Relaxed structures from a DFT study of one Ne atom in hydrogenated amorphous silicon, with 10% H (modelled as H12Si108)

They can include metastable forms, forms that only their symmetry keeps from distorting, and reference structures, such as a clean host or a free molecule. Many lattices were held, and may come from another functional. Learned potentials proposed many of the starting structures, and made any amorphous part.

A cell of the film with one added Ne (12 H, 1 Ne and 108 Si atoms), relaxed in r2SCAN+rVV10:
121
Lattice="13.0923 -0.1068 0.4186 -0.1023 13.1515 -0.1951 0.4196 -0.1973 13.6696" pbc="T T T"
H 2.464 1.576 0.055
Si 6.357 7.18 0.126
H 3.525 3.274 0.328
H 6.919 0.443 0.445
Si 9.181 2.628 0.425
Si 2.053 5.937 0.374
Si 12.293 4.642 0.607
Si 8.858 10.118 0.551
Si 4.921 10.839 0.701
Si 4.436 8.503 0.757
Si 9.509 12.277 1.126
Si 5.888 5.079 1.329
Si 11.348 2.653 1.389
Si 3.595 4.345 1.368
Si 0.142 6.287 1.717
Si 3.084 11.803 1.741
Si 11.766 12.322 1.734
Si 6.847 10.563 1.822
Si 7.853 3.868 1.883
Si 12.913 10.183 1.928
Si 9.3 5.777 2.028
Si 7.814 7.535 2.004
Si 9.677 8.931 2.361
Si 11.891 8.172 2.597
Si 8.074 12.137 2.919
Si 4.321 7.898 2.996
Si 1.44 10.791 3.112
Si 3.301 0.663 3.175
Si 6.125 6.48 3.192
Si 2.816 3.042 3.313
Si 11.673 2.545 3.719
Si 5.865 9.493 3.722
Si 0.76 5.981 3.991
Si 1.195 12.976 3.969
Si 12.12 0.223 4.053
Si 7.783 2.936 4.072
Si 9.279 10.519 4.091
Si 0.591 3.615 4.222
Si 10.016 5.982 4.345
Si 7.361 0.657 4.491
Si 2.726 7.332 4.596
Si 5.043 0.146 4.824
Si 11.967 7.278 4.785
Si 9.907 3.701 4.868
Si 1.574 9.336 4.964
Si 7.726 9.162 5.181
Si 4.927 11.023 5.26
Si 10.633 12.045 5.264
Si 3.825 3.32 5.425
Si 6.192 3.806 5.55
Si 6.359 6.095 5.479
Si 8.51 7.082 5.885
Si 1.968 12.811 6.145
Si 8.778 0.042 6.289
Si 2.865 10.677 6.316
Si 4.307 6.843 6.43
Si 3.884 1.21 6.54
Si 12.645 8.751 6.506
Si 6.42 10.158 6.832
Si 12.905 3.34 6.939
Si 11.62 10.867 7.046
Si 10.539 3.519 7.1
Si 3.124 4.883 7.059
Si 8.96 1.896 7.708
Si 6.946 3.218 7.69
Si 7.908 11.669 7.696
Si 0.872 5.216 7.759
Si 13.206 12.452 7.882
Si 5.458 8.329 7.998
Si 9.23 7.88 8.121
Si 9.661 10.242 8.268
Si 13.053 1.562 8.443
Si 5.15 1.919 8.402
Si 12.993 7.241 8.362
Si 2.396 10.171 8.585
H 4.546 6.211 8.808
H 7.486 12.518 8.84
Si 3.607 3.555 8.937
Si 10.271 4.682 9.149
Si 7.259 7.234 9.259
H 5.22 12.167 9.288
H 5.466 0.979 9.503
Si 1.637 2.435 9.472
Si 6.797 4.911 9.482
Si 10.928 6.881 9.479
Si 1.344 8.265 9.538
Si 1.057 11.873 9.457
Si 4.226 9.327 9.65
Si 9.198 1.545 9.989
Si 0.737 4.495 10.14
Si 4.491 5.419 10.095
Si 11.535 1.536 10.214
Si 5.506 11.151 10.331
H 6.974 10.889 10.374
H 3.673 0.333 10.5
Si 10.023 10.714 10.525
Si 8.566 3.836 10.554
Si 2.211 0.56 10.695
Si 11.618 3.733 10.825
Si 3.269 7.439 10.78
Si 12.3 11.034 11.087
Si 9.289 12.881 11.31
Si 7.582 7.807 11.617
H 7.013 9.173 11.678
Si 13.145 8.966 11.803
Si 11.305 7.468 11.905
Si 11.713 0.011 12.039
Si 9.556 8.959 12.079
Ne 5.108 9.118 12.06
Si 9.915 4.048 12.438
Si 1.465 4.428 12.393
Si 4.827 11.868 12.447
H 2.115 3.084 12.457
H 5.208 0.162 12.9
Si 1.9 0.54 12.982
Si 2.995 7.774 13.132
Si 1.431 9.535 13.225
Si 2.617 11.574 13.211
Si 8.756 0.314 13.634
Si 10.909 5.773 13.605
Si 12.786 0.624 14.021

A cell of the film with one added Ne (12 H, 1 Ne and 108 Si atoms), relaxed in r2SCAN+rVV10:
121
Lattice="13.0923 -0.1068 0.4186 -0.1023 13.1515 -0.1951 0.4196 -0.1973 13.6696" pbc="T T T"
Si 6.387 7.153 0.098
H 3.494 3.343 0.319
H 6.921 0.525 0.446
Si 9.196 2.693 0.427
Si 2.078 6.037 0.361
Si 12.291 4.745 0.593
Si 4.515 8.544 0.637
Si 8.833 10.201 0.565
Si 4.95 10.845 0.65
Si 9.515 12.351 1.129
Si 5.885 5.103 1.343
Si 11.37 2.736 1.38
Si 3.582 4.405 1.364
Si 0.161 6.373 1.705
Si 3.104 11.81 1.713
Si 11.777 12.39 1.733
Si 6.84 10.639 1.841
Si 7.862 3.913 1.895
Si 12.924 10.246 1.947
Si 9.301 5.826 2.038
Si 7.815 7.579 1.983
Si 9.673 8.985 2.345
Si 11.89 8.239 2.608
Si 4.313 7.983 2.916
Si 8.074 12.216 2.918
Si 1.462 10.841 3.125
Si 3.314 0.692 3.152
Si 6.108 6.553 3.172
Si 2.819 3.084 3.3
Si 11.684 2.61 3.715
Si 5.843 9.554 3.718
Si 0.772 6.045 3.977
Si 1.213 13.025 3.973
Si 12.133 0.283 4.055
Si 7.79 2.993 4.083
Si 9.269 10.579 4.079
Si 0.601 3.677 4.219
Si 10.019 6.044 4.353
Si 7.359 0.718 4.504
Si 2.742 7.4 4.558
Si 5.041 0.195 4.817
Si 11.975 7.335 4.793
Si 9.916 3.761 4.87
Si 1.592 9.395 4.99
Si 7.713 9.225 5.173
Si 4.914 11.075 5.27
Si 10.634 12.1 5.258
Si 3.826 3.376 5.412
Si 6.191 3.874 5.545
Si 6.356 6.164 5.459
Si 8.502 7.148 5.878
Si 1.978 12.856 6.156
Si 8.783 0.103 6.293
Si 4.303 6.906 6.411
Si 2.873 10.722 6.376
Si 3.884 1.268 6.528
Si 12.656 8.805 6.519
Si 6.418 10.221 6.834
Si 12.916 3.4 6.94
Si 11.625 10.924 7.044
Si 10.55 3.583 7.101
Si 3.129 4.938 7.052
Si 8.966 1.963 7.704
Si 6.947 3.28 7.685
Si 7.906 11.732 7.697
Si 0.879 5.277 7.768
Si 13.214 12.504 7.892
Si 5.438 8.395 7.994
Si 9.214 7.95 8.118
Si 9.66 10.31 8.264
Si 13.058 1.618 8.444
Si 5.16 1.958 8.386
Si 13.008 7.309 8.391
Si 2.457 10.223 8.683
H 4.527 6.261 8.814
Si 3.614 3.595 8.926
H 7.487 12.57 8.851
Si 10.283 4.753 9.146
Si 7.235 7.299 9.242
H 5.305 12.096 9.349
H 5.473 0.987 9.463
Si 1.643 2.487 9.473
Si 6.799 4.974 9.478
Si 10.911 6.958 9.472
Si 1.057 11.923 9.474
Si 1.342 8.321 9.606
Si 4.297 9.336 9.758
Si 9.195 1.628 9.986
Si 0.747 4.55 10.142
Si 4.495 5.454 10.092
Si 11.535 1.605 10.211
H 7.092 10.857 10.442
Si 5.62 11.097 10.405
H 3.683 0.37 10.486
Si 8.574 3.914 10.549
Si 10.004 10.814 10.518
Si 2.224 0.613 10.694
Si 11.623 3.802 10.826
Si 3.316 7.477 10.813
Si 12.285 11.098 11.1
Si 9.395 -0.175 11.503
Si 7.329 7.937 11.6
H 6.269 8.985 11.764
Si 13.055 9.008 11.837
Si 11.118 7.592 11.898
Si 11.719 0.086 12.043
Ne 5.656 2.528 11.957
Si 9.337 9.11 12.053
Si 9.914 4.114 12.439
Si 1.475 4.515 12.395
Si 4.832 11.847 12.432
H 2.113 3.165 12.469
H 5.244 0.133 12.89
Si 1.925 0.594 12.98
Si 3.04 7.878 13.099
Si 1.405 9.583 13.225
Si 2.611 11.608 13.187
Si 8.759 0.386 13.636
Si 10.88 5.857 13.601
H 2.921 1.423 13.719
Si 12.809 0.696 14.021

A cell of the film with one added Ne (12 H, 1 Ne and 108 Si atoms), relaxed in r2SCAN+rVV10:
121
Lattice="13.5812 -0.2064 0.2481 -0.2071 13.0532 -0.1402 0.2477 -0.1381 13.3765" pbc="T T T"
Si 1.186 11.135 0.077
Si 12.269 0.334 0.345
Si 8.403 11.312 0.625
Si 2.162 7.147 0.701
H 5.913 4.336 0.898
Si 4.775 9.828 0.866
H 10.432 5.161 1.022
H 2.178 3.411 1.063
Ne 13.316 4.635 1.106
Si 3.274 11.656 1.115
Si 4.061 0.874 1.242
Si 10.457 12.128 1.41
Si 8.186 2.106 1.843
Si 0.074 1.065 1.899
Si 2.16 2.177 1.909
Si 7.681 8.284 2.022
Si 3.873 8.017 2.1
Si 11.755 8.551 2.062
Si 6.736 10.518 2.054
Si 0.224 11.815 2.127
Si 6.026 4.713 2.345
Si 0.355 7.585 2.33
Si 10.12 5.255 2.485
Si 5.989 1.28 2.613
Si 11.721 10.774 2.839
Si 9.884 0.796 2.869
Si 5.828 6.949 2.861
Si 9.816 7.54 2.944
Si 8.184 4.121 3.079
Si 2.174 11.148 3.136
Si 11.97 1.829 3.524
Si 2.133 8.81 3.472
Si 6.265 12.285 3.547
Si 4.991 3.145 3.787
Si 11.811 4.177 3.8
Si 0.058 5.863 3.916
Si 2.676 3.016 4.036
Si 8.408 12.633 4.323
Si 2.319 5.33 4.439
Si 9.566 8.29 5.126
Si 11.495 11.511 5.056
Si 2.73 12.188 5.106
Si 5.904 6.493 5.2
Si 9.291 10.654 5.341
Si 8.562 4.476 5.458
Si 5.032 11.855 5.477
Si 12.08 0.769 5.612
Si 2.352 1.367 5.707
Si 2.511 8.615 5.794
Si 10.727 3.924 5.866
Si 5.424 4.197 5.883
Si 8.053 6.676 6.103
Si 12.902 6.667 6.17
Si 8.342 0.92 6.34
Si 4.66 7.931 6.535
Si 11.516 8.451 6.457
Si 12.858 10.421 6.535
Si 1.673 10.698 6.536
Si 5.71 9.947 6.637
Si 7.245 2.997 6.733
Si 0.271 1.594 6.767
Si 10.414 1.844 6.821
Si 2.019 5.248 6.796
Si 1.167 7.395 7.202
Si 7.931 10.284 7.249
Si 0.317 3.854 7.549
Si 11.99 4.982 7.451
Si 5.011 12.786 7.647
Si 3.492 1.245 7.729
Si 4.089 4.828 7.758
Si 8.139 12.44 7.975
Si 7.563 6.583 8.445
Si 12.187 11.496 8.508
Si 5.147 6.749 8.628
Si 4.671 10.665 8.632
Si 10.817 8.201 8.678
Si 2.337 10.769 8.802
Si 8.531 8.675 8.9
Si 13.641 0.346 9.149
Si 7.156 2.619 9.068
Si 4.115 2.96 9.117
Si 10.143 12.522 9.071
Si 10.47 1.857 9.207
Si 0.977 8.787 9.173
Si 2.273 0.143 9.436
Si 6.74 0.393 9.374
Si 11.146 6.011 9.389
H 5.736 3.237 9.55
Si 12.375 9.527 9.746
Si 0.273 3.993 9.882
Si 8.991 5.421 10.083
Si 12.436 1.973 10.417
Si 8.853 3.095 10.566
H 0.375 12.466 10.743
Si 5.725 10.468 10.759
Si 3.217 1.797 10.961
Si 12.828 5.713 11.01
Si 4.7 6.871 11.042
Si 8.017 9.632 10.959
Si 9.653 11.395 11.036
Si 1.074 7.43 11.067
H 8.733 6.193 11.342
Si 6.149 12.69 11.394
Si 1.893 3.649 11.525
H 5.942 6.188 11.537
Si 11.665 10.29 11.799
Si 2.712 5.882 11.909
Si 4.41 9.026 12.053
H 12.254 5.263 12.309
Si 13.435 11.73 12.28
Si 8.3 12.777 12.334
Si 4.939 1.267 12.445
H 5.782 2.509 12.469
H 11.386 7.271 12.528
Si 11.534 1.965 12.624
H 0.979 3.337 12.659
Si 2.045 8.877 12.687
Si 9.162 1.964 12.795
H 11.999 3.24 13.234
Si 11.08 8.547 13.233
Si 8.729 8.928 13.183

A cell of the film with one added Ne (12 H, 1 Ne and 108 Si atoms), relaxed in r2SCAN+rVV10:
121
Lattice="13.5812 -0.2064 0.2481 -0.2071 13.0532 -0.1402 0.2477 -0.1381 13.3765" pbc="T T T"
Si 1.181 11.14 0.074
Ne 4.038 4.382 0.212
Si 12.265 0.328 0.353
Si 8.395 11.311 0.622
Si 2.139 7.148 0.661
H 6.192 4.298 0.944
Si 4.767 9.819 0.86
H 10.423 5.14 1.028
H 2.049 3.374 1.09
Si 3.27 11.654 1.113
Si 4.055 0.877 1.241
Si 10.453 12.114 1.41
Si 0.063 1.026 1.921
Si 2.132 2.149 1.933
Si 8.197 2.102 1.86
Si 7.681 8.279 2.015
Si 3.865 7.99 2.072
Si 11.747 8.536 2.053
Si 6.73 10.512 2.05
Si 0.216 11.783 2.131
Si 0.346 7.566 2.303
Si 6.122 4.701 2.381
Si 10.138 5.243 2.496
Si 5.992 1.274 2.609
Si 5.833 6.938 2.843
Si 11.711 10.754 2.839
Si 9.886 0.779 2.874
Si 9.813 7.528 2.942
Si 8.236 4.092 3.148
Si 2.174 11.133 3.132
Si 11.967 1.81 3.532
Si 2.134 8.789 3.454
Si 6.264 12.28 3.543
Si 5.007 3.141 3.778
Si 11.837 4.161 3.788
Si 0.076 5.849 3.899
Si 2.69 3.015 4.038
Si 8.404 12.629 4.328
Si 2.335 5.331 4.438
Si 9.569 8.29 5.121
Si 11.494 11.504 5.055
Si 2.728 12.189 5.098
Si 5.909 6.491 5.187
Si 9.289 10.652 5.342
Si 8.597 4.475 5.503
Si 5.029 11.857 5.473
Si 12.083 0.76 5.621
Si 2.36 1.369 5.712
Si 2.513 8.616 5.781
Si 10.761 3.917 5.87
Si 5.434 4.195 5.878
Si 8.056 6.679 6.099
Si 12.908 6.662 6.153
Si 8.345 0.925 6.343
Si 11.522 8.447 6.449
Si 4.663 7.931 6.52
Si 12.858 10.42 6.535
Si 1.674 10.7 6.528
Si 5.706 9.949 6.633
Si 0.276 1.597 6.768
Si 10.42 1.842 6.827
Si 7.252 3.002 6.75
Si 2.026 5.253 6.795
Si 1.169 7.4 7.191
Si 7.927 10.286 7.247
Si 12.008 4.985 7.454
Si 0.33 3.856 7.553
Si 5.011 12.787 7.644
Si 3.494 1.246 7.739
Si 4.097 4.829 7.752
Si 8.137 12.443 7.974
Si 7.559 6.59 8.439
Si 12.18 11.506 8.502
Si 5.146 6.757 8.615
Si 4.667 10.667 8.629
Si 10.814 8.203 8.669
Si 2.333 10.781 8.797
Si 8.529 8.679 8.896
Si 7.148 2.618 9.084
Si 4.098 2.97 9.126
Si 0.962 8.807 9.149
Si 10.137 12.526 9.073
Si 13.635 0.355 9.153
Si 10.461 1.859 9.216
Si 2.266 0.157 9.445
Si 6.737 0.39 9.376
Si 11.139 6.013 9.384
H 5.72 3.227 9.565
Si 12.363 9.539 9.735
Si 0.256 4.003 9.883
Si 8.983 5.424 10.075
Si 12.427 1.981 10.428
Si 8.848 3.1 10.577
H 0.368 12.473 10.744
Si 5.726 10.467 10.753
Si 3.187 1.824 10.982
Si 12.813 5.724 11.011
Si 4.681 6.884 11.019
Si 1.04 7.466 11.043
Si 8.016 9.634 10.955
Si 9.648 11.399 11.039
H 8.73 6.202 11.332
Si 6.145 12.685 11.393
Si 1.856 3.688 11.538
H 5.901 6.172 11.53
Si 11.662 10.292 11.796
Si 2.671 5.925 11.85
Si 4.404 9.033 12.042
H 12.264 5.272 12.322
Si 13.428 11.732 12.279
Si 8.299 12.787 12.338
Si 4.931 1.257 12.438
H 5.81 2.473 12.456
H 11.373 7.271 12.515
Si 11.549 1.981 12.65
H 0.945 3.47 12.704
Si 2.035 8.892 12.667
Si 9.172 1.975 12.812
Si 11.074 8.546 13.225
Si 8.724 8.929 13.178
H 12.046 3.24 13.282

A cell of the film with one added Ne (12 H, 1 Ne and 108 Si atoms), relaxed in r2SCAN+rVV10:
121
Lattice="13.5812 -0.2064 0.2481 -0.2071 13.0532 -0.1402 0.2477 -0.1381 13.3765" pbc="T T T"
Si 1.212 11.134 0.077
Si 12.295 0.33 0.348
Si 8.424 11.318 0.628
Si 2.187 7.139 0.685
H 5.886 4.284 0.94
Si 4.799 9.829 0.87
H 10.462 5.151 1.026
H 2.194 3.413 1.08
Si 3.297 11.657 1.119
Si 4.088 0.877 1.25
Si 10.481 12.126 1.413
Si 8.212 2.107 1.85
Si 0.102 1.057 1.902
Si 2.184 2.175 1.92
Si 7.698 8.286 2.023
Si 3.891 8.011 2.092
Si 11.776 8.546 2.052
Si 6.76 10.521 2.06
Si 0.249 11.808 2.127
Si 0.375 7.57 2.304
Si 6.032 4.696 2.373
Si 10.146 5.248 2.486
Si 6.014 1.28 2.624
Si 11.745 10.768 2.838
Si 9.911 0.795 2.872
Si 5.843 6.943 2.857
Si 9.839 7.536 2.937
Si 8.206 4.12 3.088
Si 2.197 11.143 3.138
Si 11.997 1.822 3.523
Si 2.151 8.801 3.463
Si 6.292 12.286 3.553
Si 5.013 3.133 3.818
Si 11.848 4.171 3.781
Si 0.093 5.853 3.894
Si 2.699 3.009 4.05
Si 8.435 12.638 4.329
Si 2.35 5.327 4.439
Si 9.594 8.295 5.116
Si 11.522 11.512 5.055
Si 2.757 12.188 5.107
Si 5.925 6.493 5.196
Si 9.318 10.658 5.341
Si 8.598 4.48 5.462
Si 5.058 11.86 5.483
Si 12.108 0.77 5.616
Si 2.377 1.364 5.721
Si 2.537 8.617 5.789
Si 10.766 3.924 5.856
Si 5.452 4.2 5.901
Si 8.078 6.684 6.085
Si 12.935 6.667 6.148
Si 8.37 0.929 6.345
Si 11.547 8.45 6.446
Si 4.687 7.935 6.532
Si 12.884 10.424 6.535
Si 1.699 10.7 6.535
Si 5.736 9.952 6.643
Si 7.28 3.008 6.747
Si 0.297 1.594 6.774
Si 10.444 1.849 6.824
Si 2.05 5.253 6.797
Si 1.192 7.398 7.195
Si 7.96 10.289 7.25
Si 12.036 4.982 7.435
Si 0.356 3.853 7.554
Si 3.518 1.25 7.746
Si 5.039 12.795 7.652
Si 4.115 4.833 7.77
Si 8.167 12.446 7.977
Si 7.593 6.59 8.421
Si 12.211 11.502 8.508
Si 5.178 6.756 8.626
Si 4.697 10.675 8.637
Si 10.848 8.203 8.668
Si 2.362 10.776 8.803
Si 8.561 8.678 8.896
Si 7.184 2.627 9.082
Si 4.122 2.97 9.138
Si 10.169 12.53 9.073
Si 13.661 0.352 9.158
Si 10.495 1.867 9.214
Si 1.001 8.794 9.164
Si 2.293 0.151 9.449
Si 6.771 0.4 9.378
Si 11.193 6.013 9.366
H 5.75 3.228 9.562
Si 12.399 9.532 9.741
Si 0.302 4 9.889
Si 9.034 5.434 10.037
Si 12.461 1.984 10.43
Si 8.882 3.115 10.575
H 0.395 12.461 10.743
Si 5.754 10.48 10.762
Si 3.217 1.809 10.99
Si 12.858 5.721 11.009
Si 4.74 6.884 11.039
Si 8.042 9.637 10.955
Si 9.677 11.399 11.037
Si 1.106 7.439 11.057
H 8.798 6.275 11.248
Si 6.178 12.703 11.399
H 5.98 6.199 11.537
Si 1.901 3.675 11.557
Si 11.687 10.288 11.796
Si 2.75 5.894 11.894
Si 4.441 9.035 12.054
H 12.296 5.271 12.315
Si 13.457 11.725 12.282
Si 8.332 12.789 12.338
Si 4.961 1.275 12.452
H 5.801 2.519 12.476
H 11.388 7.265 12.523
Si 11.579 1.984 12.648
H 0.979 3.459 12.715
Si 2.076 8.879 12.681
Si 9.202 1.977 12.806
Si 11.095 8.545 13.227
Si 8.745 8.937 13.184
H 12.078 3.241 13.281
Ne 8.15 5.398 13.339

A cell of the film with one added Ne (12 H, 1 Ne and 108 Si atoms), relaxed in r2SCAN+rVV10:
121
Lattice="13.5812 -0.2064 0.2481 -0.2071 13.0532 -0.1402 0.2477 -0.1381 13.3765" pbc="T T T"
Si 1.166 11.148 0.069
Si 12.25 0.349 0.337
Si 8.383 11.325 0.617
Si 2.139 7.157 0.692
H 5.895 4.349 0.888
Si 4.755 9.838 0.857
H 2.169 3.417 1.049
H 10.426 5.174 1.017
Si 3.254 11.665 1.107
Si 4.044 0.883 1.234
Ne 13.378 4.525 1.179
Si 10.438 12.142 1.401
Si 8.168 2.118 1.834
Si 0.055 1.079 1.891
Si 2.144 2.187 1.899
Si 7.661 8.296 2.013
Si 6.716 10.53 2.045
Si 3.851 8.027 2.09
Si 11.734 8.564 2.053
Si 0.204 11.828 2.118
Si 6.008 4.726 2.336
Si 0.332 7.594 2.32
Si 10.105 5.268 2.479
Si 5.971 1.292 2.605
Si 11.701 10.787 2.83
Si 9.866 0.809 2.861
Si 5.808 6.962 2.852
Si 9.796 7.552 2.937
Si 8.167 4.135 3.068
Si 2.153 11.159 3.127
Si 11.95 1.843 3.518
Si 2.11 8.82 3.461
Si 6.246 12.297 3.538
Si 4.972 3.158 3.777
Si 11.791 4.19 3.8
Si 0.036 5.877 3.912
Si 2.658 3.028 4.026
Si 8.389 12.645 4.314
Si 2.298 5.343 4.429
Si 11.476 11.523 5.048
Si 9.546 8.302 5.118
Si 2.71 12.199 5.097
Si 5.884 6.506 5.19
Si 9.271 10.666 5.333
Si 8.542 4.489 5.449
Si 5.012 11.867 5.467
Si 12.06 0.781 5.605
Si 2.331 1.379 5.696
Si 2.49 8.626 5.784
Si 10.705 3.937 5.864
Si 5.404 4.21 5.873
Si 8.033 6.689 6.094
Si 12.881 6.68 6.165
Si 8.322 0.932 6.331
Si 4.64 7.943 6.525
Si 11.496 8.464 6.451
Si 12.837 10.434 6.527
Si 1.653 10.709 6.526
Si 5.69 9.959 6.628
Si 7.225 3.009 6.723
Si 0.251 1.607 6.758
Si 10.393 1.855 6.814
Si 1.999 5.261 6.787
Si 1.148 7.408 7.195
Si 7.912 10.296 7.241
Si 11.969 4.996 7.447
Si 0.296 3.867 7.54
Si 4.99 12.798 7.637
Si 3.473 1.257 7.718
Si 4.069 4.84 7.749
Si 8.119 12.453 7.966
Si 7.544 6.595 8.437
Si 12.168 11.509 8.5
Si 5.127 6.762 8.619
Si 4.651 10.678 8.623
Si 10.798 8.213 8.673
Si 2.317 10.782 8.792
Si 8.511 8.687 8.892
Si 13.621 0.359 9.14
Si 7.137 2.631 9.058
Si 4.099 2.971 9.105
Si 10.123 12.534 9.062
Si 10.45 1.868 9.199
Si 0.958 8.801 9.164
Si 2.254 0.156 9.425
Si 6.72 0.405 9.365
Si 11.127 6.024 9.388
H 5.719 3.253 9.54
Si 12.356 9.541 9.738
Si 0.253 4.006 9.873
Si 8.97 5.433 10.076
Si 12.416 1.986 10.409
Si 8.833 3.107 10.558
H 0.356 12.48 10.735
Si 5.705 10.48 10.751
Si 3.202 1.808 10.949
Si 12.812 5.725 11.007
Si 4.68 6.883 11.033
Si 7.997 9.645 10.95
Si 9.633 11.406 11.028
Si 1.056 7.444 11.059
H 8.709 6.203 11.335
Si 6.13 12.703 11.385
Si 1.877 3.659 11.511
H 5.922 6.201 11.527
Si 11.646 10.304 11.791
Si 2.693 5.893 11.899
Si 4.39 9.038 12.044
H 12.251 5.275 12.313
Si 13.415 11.744 12.272
Si 8.281 12.79 12.325
Si 4.921 1.279 12.437
H 5.764 2.521 12.462
H 11.364 7.283 12.52
Si 11.515 1.98 12.617
H 0.964 3.339 12.641
Si 2.026 8.889 12.679
Si 9.143 1.976 12.786
H 11.981 3.257 13.222
Si 11.06 8.56 13.224
Si 8.709 8.941 13.175

A cell of the film with one added Ne (12 H, 1 Ne and 108 Si atoms), relaxed in r2SCAN+rVV10:
121
Lattice="13.2892 -0.4095 0.0703 -0.408 13.0607 -0.1195 0.0644 -0.1199 13.4596" pbc="T T T"
Si 0.94 13.003 -0.074
Si 9.849 10.531 0.334
Si 10.59 8.281 0.409
Si 4.298 8.411 0.37
Si 4.454 11.861 0.422
Si 6.604 12.698 0.459
Si 3.505 0.643 0.792
Si 8.9 6.641 0.773
Si 7.551 10.562 0.768
Si 9.855 2.259 0.933
Si 4.255 6.127 0.975
Si 7.506 1.933 1.167
Si 12.598 4.916 1.295
Si 0.852 3.513 1.385
Si 10.201 4.584 1.438
Si 0.326 1.253 1.728
Si 1.444 9.94 1.896
Si 3.814 10.144 1.927
Si 11.348 0.956 2.241
Si 10.685 11.661 2.211
Si 11.555 8.275 2.513
Si 7.895 7.36 2.818
Si 12.589 10.342 2.845
Si 6.38 3.149 3.039
Si 3.247 6.114 3.046
Si 7.379 9.778 2.962
Si 3.71 0.564 3.139
Si 2.184 4.06 3.147
Si 12.912 6.44 3.063
Si 1.687 7.869 3.08
Si 4.095 2.775 3.709
Si 1.497 0.527 3.753
Si 10.195 4.258 3.793
Si 5.198 10.053 3.827
Si 6.821 5.442 3.871
Si 9.115 11.207 3.933
Si 9.838 7.788 4.046
Si 11.559 2.377 4.145
Si 4.247 12.067 4.598
Si 0.409 3.557 4.726
Si 11.29 6.084 4.681
Si 0.002 11.826 4.675
Si 4.8 6.21 4.833
Si 7.343 2.172 5.021
H 2.956 11.402 5.006
Si 8.825 0.186 5.236
Si 8.347 4.292 5.245
Si 2.177 8.359 5.32
Si 4.648 8.451 5.495
Si 9.864 9.592 5.494
Si 1.408 1.712 5.796
Si 10.873 1.122 5.99
Si 3.615 2.9 6.048
Si 0.824 10.113 5.982
Si 12.766 -0.223 6.543
Si -0.058 4.77 6.625
Si 3.539 5.212 6.596
Si 1.55 6.439 6.577
Si 5.438 -0.2 6.804
Si 5.726 2.077 6.799
Si 7.97 10.033 6.805
Si 11.31 5.665 6.927
Si 11.892 9.371 6.856
Si 7.282 12.291 6.938
Si 9.031 5.214 7.314
Si 6.226 8.563 7.402
Si 1.724 10.949 7.933
Si 10.466 1.775 8.19
Si 11.964 7.468 8.198
Si 11.723 11.263 8.195
H 0.923 12.174 8.242
Si 7.43 6.671 8.389
Si 9.442 10.877 8.436
Si 3.87 11.727 8.372
Si 0.89 7.331 8.616
Si 9.116 -0.011 8.847
Si 6.791 2.718 8.84
Si 8.997 3.467 8.892
Si 3.869 5.362 8.94
H 11.729 1.733 8.988
Si 5.255 9.954 9.043
Si 6.101 4.916 9.329
H 2.994 4.23 9.364
Si 1.576 9.295 9.587
H 0.802 6.277 9.675
H 3.408 2.383 9.772
Ne 0.345 3.704 9.848
H 11.185 5.323 10.04
Si 10.952 6.798 10.185
Si 8.727 7.455 10.291
Si 8.9 9.796 10.391
Si 3.693 9.08 10.47
Si 12.277 11.254 10.527
Si 2.908 12.514 10.464
H 0.841 1.497 10.692
Si 6.681 10.444 10.844
Si 3.986 1.628 10.917
Si 6.285 1.638 10.889
Si 3.826 6.824 10.854
Si 9.402 0.038 11.186
Si 1.095 0.107 11.165
Si 9.077 3.725 11.303
Si 0.059 9.773 11.306
Si 5.811 5.74 11.465
Si 6.8 12.691 11.59
H 0.381 5.272 11.735
Si 10.243 11.224 11.657
H 9.695 4.987 11.799
H 11.829 2.026 11.86
Si 3.432 10.815 12.027
Si 10.353 1.944 12.096
Si 12.092 7.552 12.102
Si 7.587 7.009 12.332
Si 7.156 3.032 12.612
Si 6.389 9.031 12.748
Si 0.31 6.308 12.809
Si 2.671 6.801 12.914
Si 3.654 2.546 13.016
Si 1.345 10.55 13.123
Si 5.24 4.278 13.166
H 2.223 3.14 13.374
